Relaxed surfaces of CSSc2 (R-3m)

Miller indices refer to the conventional cell with roughly a = 3.5 Å, c = 16.9 Å. A slab's termination, or an adsorbate's site, needn't be the most stable one. Unless it was free, the lattice is the bulk crystal's, which may come from another functional.

A (10-14) slab (6 C, 6 S and 12 Sc atoms), relaxed in r2SCAN+rVV10:
24
Lattice="3.4444 0 0 0 7.1118 0 0 0 27.5454" pbc="T T F"
S 1.722 1.853 7.384
Sc 0 3.911 7.584
C 1.722 5.397 7.744
Sc 0 6.99 7.774
Sc 1.722 5.544 9.956
C 0 0.024 10.06
S 0 3.536 10.07
Sc 1.722 1.569 10.168
Sc 0 0.114 12.384
C 1.722 1.675 12.528
S 1.722 5.227 12.547
Sc 0 3.241 12.687
Sc 1.722 1.763 14.858
C 0 3.33 15.017
S 0 6.89 14.998
Sc 1.722 4.891 15.162
Sc 0 3.436 17.378
S 1.722 1.468 17.475
C 1.722 4.981 17.485
Sc 0 6.572 17.589
Sc 1.722 5.126 19.771
C 0 6.719 19.802
Sc 1.722 1.094 19.962
S 0 3.152 20.161
